Relaxed structures: Fd-3m ZrMo2(111) on Fd-3m NdPt2(111)

1 cell of ZrMo2(111) on 1 of NdPt2(111), with [1-10] along [10-1]; the film is strained by +2.0% and +2.0% in the plane and −2.1% along its normal. The learned potential PET-MAD placed the film on the substrate, for up to three pairs of terminations. DFT then relaxed up to 6 Å on each side of the interface, with the rest of the substrate held and the rest of the film rigid, and the same atoms of each slab alone.

The interface (12 Mo, 6 Nd, 12 Pt and 6 Zr atoms), relaxed in r2SCAN+rVV10:
36
Lattice="5.473 0 0 -2.7365 4.7397 0 0 0 40.32" pbc="T T F"
Nd -0.001 0.01 7.443
Pt 2.743 0.013 8.968
Pt 1.388 2.369 8.971
Pt 4.107 2.363 8.963
Nd 0.001 0.004 10.733
Pt 0 3.16 11.252
Nd 2.734 1.583 11.818
Pt 0 1.58 13.517
Pt -1.368 3.95 13.517
Pt 1.368 3.95 13.517
Nd 2.741 1.577 15.166
Pt 5.471 0.001 15.741
Nd -0.004 3.162 16.275
Pt 1.364 0.786 17.975
Pt 4.112 0.785 17.98
Pt 2.738 3.165 17.976
Nd -0.004 3.162 19.547
Pt 2.734 1.581 20.214
Zr 5.459 0.008 20.715
Mo -1.34 2.403 22.393
Mo 1.311 2.402 22.39
Mo -0.015 4.697 22.394
Zr 5.458 0.007 23.965
Mo 2.721 1.587 24.503
Zr -0.014 3.166 25.057
Mo 1.352 0.798 26.656
Mo 4.09 0.801 26.656
Mo 2.717 3.166 26.654
Zr -0.016 3.17 28.252
Mo 5.458 0.011 28.811
Zr 2.72 1.592 29.329
Mo -0.014 1.579 30.94
Mo -1.391 3.969 30.938
Mo 1.364 3.968 30.942
Zr 2.724 1.601 32.388
Mo -0.021 3.177 32.795

The strained slab of Fd-3m ZrMo2(111) alone (12 Mo and 6 Zr atoms), relaxed in r2SCAN+rVV10:
18
Lattice="5.473 0 0 -2.7365 4.7397 0 0 0 25.6" pbc="T T F"
Zr 5.446 0.014 6.898
Mo 1.313 2.397 8.249
Mo -1.342 2.398 8.288
Mo -0.014 4.7 8.287
Zr 5.464 0 9.883
Mo 2.735 1.574 10.378
Zr -0.004 3.156 10.919
Mo 1.36 0.789 12.534
Mo 4.098 0.792 12.534
Mo 2.724 3.157 12.532
Zr -0.008 3.161 14.129
Mo 5.466 0.003 14.688
Zr 2.728 1.583 15.206
Mo -0.006 1.57 16.817
Mo -1.383 3.96 16.815
Mo 1.372 3.959 16.819
Zr 2.732 1.592 18.266
Mo -0.013 3.168 18.672

The interface (12 Mo, 6 Nd, 12 Pt and 6 Zr atoms), relaxed in r2SCAN+rVV10:
36
Lattice="5.473 0 0 -2.7365 4.7397 0 0 0 38.4" pbc="T T F"
Pt 2.736 0.031 6.94
Pt 1.391 2.363 6.936
Pt 4.085 2.362 6.936
Nd 5.471 0.003 8.029
Pt -0.001 3.158 9.14
Nd 2.733 1.581 9.626
Pt 0 1.58 11.354
Pt -1.368 3.95 11.354
Pt 1.368 3.95 11.354
Nd 2.736 1.58 13.03
Pt 5.469 0.002 13.559
Nd -0.01 3.165 14.115
Pt 1.369 0.794 15.79
Pt 4.094 0.794 15.793
Pt 2.731 3.155 15.79
Nd -0.004 3.159 17.418
Pt 2.731 1.579 18.127
Nd 5.46 0.004 18.515
Mo -1.332 2.394 20.4
Mo 1.317 2.395 20.401
Mo -0.007 4.689 20.4
Zr 2.732 4.736 21.974
Mo 2.731 1.577 22.513
Zr -0.007 3.157 23.079
Mo 1.363 0.785 24.661
Mo 4.104 0.783 24.666
Mo 2.732 3.156 24.661
Zr 0 3.152 26.285
Mo 2.737 4.732 26.817
Zr 2.737 1.573 27.334
Mo 0.002 1.567 28.936
Mo -1.368 3.944 28.933
Mo 1.375 3.944 28.935
Zr 2.74 1.571 30.493
Mo -0.005 3.153 30.914
Zr 2.737 4.738 31.382

The strained slab of Fd-3m ZrMo2(111) alone (12 Mo and 6 Zr atoms), relaxed in r2SCAN+rVV10:
18
Lattice="5.473 0 0 -2.7365 4.7397 0 0 0 24" pbc="T T F"
Mo 1.206 2.453 6.403
Mo -1.307 2.328 6.556
Mo 0.059 4.69 6.557
Zr 2.728 4.734 7.957
Mo 2.717 1.58 8.532
Zr -0.016 3.158 9.091
Mo 1.35 0.786 10.678
Mo 4.098 0.783 10.687
Mo 2.721 3.161 10.678
Zr -0.016 3.157 12.317
Mo 2.722 4.738 12.849
Zr 2.722 1.579 13.366
Mo -0.013 1.572 14.967
Mo -1.383 3.95 14.965
Mo 1.36 3.95 14.967
Zr 2.724 1.576 16.525
Mo -0.02 3.158 16.946
Zr 5.458 0.003 17.414

The interface (12 Mo, 6 Nd, 12 Pt and 6 Zr atoms), relaxed in r2SCAN+rVV10:
36
Lattice="5.473 0 0 -2.7365 4.7397 0 0 0 40.32" pbc="T T F"
Nd -0.001 0.01 7.279
Pt 2.743 0.013 8.804
Pt 1.388 2.369 8.807
Pt 4.107 2.363 8.799
Nd 0.001 0.004 10.569
Pt 0 3.16 11.088
Nd 2.734 1.583 11.654
Pt 0 1.58 13.353
Pt -1.368 3.95 13.353
Pt 1.368 3.95 13.353
Nd 2.735 1.58 15.041
Pt 5.471 0.001 15.555
Nd -0.003 3.161 16.253
Pt 1.357 0.785 17.77
Pt 4.114 0.781 17.774
Pt 2.739 3.171 17.77
Nd -0.002 3.16 19.774
Pt 2.731 1.582 19.93
Mo 4.183 0.743 21.984
Mo 1.289 0.753 22.004
Mo 2.728 3.245 22.004
Zr -0.008 3.163 23.5
Mo 2.732 1.581 24.045
Zr 5.466 0.002 24.639
Mo 2.729 0.003 26.209
Mo 1.355 2.376 26.213
Mo 4.097 2.373 26.208
Zr 5.463 0.003 27.839
Mo -0.01 3.165 28.371
Zr 2.726 1.585 28.888
Mo -0.008 1.591 30.489
Mo -1.372 3.953 30.489
Mo 1.357 3.955 30.486
Zr 2.729 1.586 32.047
Mo 5.46 0 32.468
Zr -0.014 3.167 32.936
